Relaxed point defects in Sn3CaO7 (P-1)

Each is one defect in a periodic cell, named by the atoms that it adds and removes. Nearby atoms may have rearranged, and its site needn't be the most stable one. Unless it was free, the lattice is the bulk crystal's, which may come from another functional.

Sn in place of one Ca atom (Ca7O56Sn25, charge +2), loosely relaxed in r2SCAN:
88
Lattice="-6.801 4.3399 -6.4009 7.8514 -2.833 -6.4886 -2.0956 -9.8023 -6.4403" pbc="T T T"
O -0.955 -7.843 -16.72
Sn 0.506 -8.425 -15.504
O -2.933 -5.975 -15.493
Ca -0.975 -5.104 -15.392
O 0.766 -6.425 -14.952
O -5.493 -6.442 -14.921
O 0.206 -1.475 -14.694
O 2.46 -8.538 -14.562
O -0.735 -8.931 -13.93
Sn 3.607 -10.161 -13.737
Sn -3.753 -6.563 -13.734
Sn 2.446 -6.61 -13.735
Sn 1.295 -3.122 -13.69
O -0.553 -3.891 -13.549
O 4.819 -11.676 -12.979
O -3.669 -4.566 -12.99
O 2.51 -4.626 -12.976
O -1.842 -6.446 -12.834
O 1.213 -7.166 -12.262
O -1.135 -0.115 -12.293
O -4.947 -7.118 -12.237
Sn -0.629 -7.961 -12.068
Sn -1.798 -4.464 -12.05
Sn -7.953 -4.432 -11.971
Sn -2.977 -0.913 -12.017
O 1.405 -2.13 -11.863
O 3.736 -9.21 -11.843
O -4.766 -2.08 -11.818
O 0.477 -9.635 -11.218
O -1.806 -2.525 -11.23
O -6.25 -4.571 -10.784
O -0.108 -4.586 -10.845
Ca 1.561 -6.034 -10.366
O 3.575 -5.224 -10.369
Ca -0.82 1.043 -10.378
Sn 2.422 -9.729 -10.308
Ca -4.574 -6.026 -10.334
O -2.652 -5.052 -10.3
Sn 0.161 -2.623 -10.288
Sn -5.989 -2.609 -10.245
O -0.728 -7.282 -10.118
O 5.634 -7.3 -10.123
O -3.108 -0.253 -10.075
O 3.081 -0.302 -10.115
O -0.343 -0.959 -9.257
O -6.411 -0.794 -9.277
O -4.126 -8.006 -9.195
O 1.999 -8.045 -9.242
Sn -1.214 -5.627 -9.059
O 1.61 -3.229 -9.064
Sn 4.909 -5.707 -9.013
O -4.569 -3.09 -8.959
Ca 3.552 -2.268 -8.985
Ca -2.599 -2.244 -8.968
Sn -3.63 1.402 -9.046
Ca -0.276 -9.219 -8.949
O 5.217 -3.756 -8.549
O -0.95 -3.695 -8.432
O 0.74 -5.761 -8.073
O -1.644 1.299 -8.107
O -2.43 -6.166 -7.455
O 3.696 -6.227 -7.484
O -4.801 0.884 -7.435
Sn 1.895 -7.391 -7.275
Sn 0.767 -3.817 -7.314
Sn 6.904 -3.835 -7.33
Sn -0.441 -0.276 -7.309
O 3.893 -1.199 -7.054
O 0.074 -8.196 -7.029
O -2.216 -1.186 -7.038
O 0.78 -1.817 -6.612
O 2.608 -3.733 -6.364
O -3.51 -3.714 -6.316
O -5.903 3.384 -6.291
O -0.446 -4.27 -5.686
Sn -2.318 -5.236 -5.606
Sn -3.438 -1.729 -5.583
Sn 2.579 -1.741 -5.641
Sn -4.666 1.868 -5.574
O -0.307 0.659 -5.421
O -1.152 -6.795 -4.764
O -3.436 0.19 -4.746
O -1.624 -1.915 -4.351
O 4.175 -1.938 -4.374
Sn -0.247 -3.397 -3.865
O 1.556 -2.538 -3.915
Sn -1.509 0.151 -3.83
O -0.091 -0.383 -2.556
